Monoclinic Cs2Rb2RhO4 from first principles

This crystal was built from Cs4RhO4 (C2/m; itself a constructed crystal) by replacing 50% of the Cs by Rb in an ordered pattern.

How was it computed?
We optimised the atoms and lattice with plane-wave HSE06 in VASP, keeping the symmetry. We then ran PBEsol+SOC (VASP) on the result. For comparison we relaxed it with r2SCAN (VASP).

Computing times, on virtual CPUs of a shared Intel Xeon server
Method | k-points | One run
HSE06 (VASP) | 2×2×2 | 5.4 min on 8 CPUs
r2SCAN (VASP) | 5×5×4 | 3.9 min on 6 CPUs
PBEsol+SOC (VASP) | 5×5×4 | 6.4 min on 6 CPUs
SCAN (VASP) | 5×5×4 | 15 min on 2 CPUs
TASK (VASP) | 5×5×4 | 44 min on 2 CPUs
M06-SX (VASP) | 3×3×2 | 4.3 min on 16 CPUs
One run is the wall time to compute the 9-atom cell from scratch, at fixed geometry with those k-points, plus any analysis of its bands, orbitals and charges, which differs between methods. Semilocal runs correct the energies, forces and stresses of HSE06 (VASP) for a coarse k-mesh, and a single run's time leaves them out.

The HSE06 k-mesh is coarse, which can put its gap about 0.1 eV off. The spins were started parallel, and another order may lie lower. A review of the runs doubts the spin moment per atom, band gap and formation energy from LDA (ABINIT), as the run may have ended in a false, metastable or unconverged electronic or spin state.

What does the calculation predict?
Property | HSE06 | r2SCAN | PBEsol+SOC
Band gap (eV) | 2.45 | 1.05 | 0.40
Formation energy (eV/atom) | −1.129 | −1.306 | n/a
Spin moment per atom (μB) | 0.33 | 0.33 | 0.33
Volume per atom (Å³) | 23.55 | 23.07 | n/a

In HSE06 the valence edge is mainly O p and Rh d. LDA in the program ABINIT disagrees on the spin moment per atom, giving 0.01 μB. PBEsol+DMFT in the program w2dynamics has no result, as its self-consistent loop didn't settle.

What is known of its stability?
At 0 K, the machine-learned potential MACE-MPA-0 finds no imaginary vibration in a supercell of 72 atoms. Its HSE06 energy of mixing from Cs4RhO4 and Rb4RhO4 in the C2/m structure is +7 meV/atom.

Where are the atoms?
The crystal is monoclinic (Cm). Its primitive cell in fractional coordinates:
a, b, c = 6.058, 6.058, 6.673 Å; α, β, γ = 105.98°, 105.98°, 66.4°
O 0.9031 0.3048 0.184
O 0.0945 0.6866 0.8141
O 0.6866 0.0945 0.8141
O 0.3048 0.9031 0.184
Rh 0.9975 0.9975 0.9976
Rb 0.1989 0.1989 0.5765
Rb 0.6171 0.6171 0.8647
Cs 0.817 0.817 0.4161
Cs 0.3805 0.3805 0.1488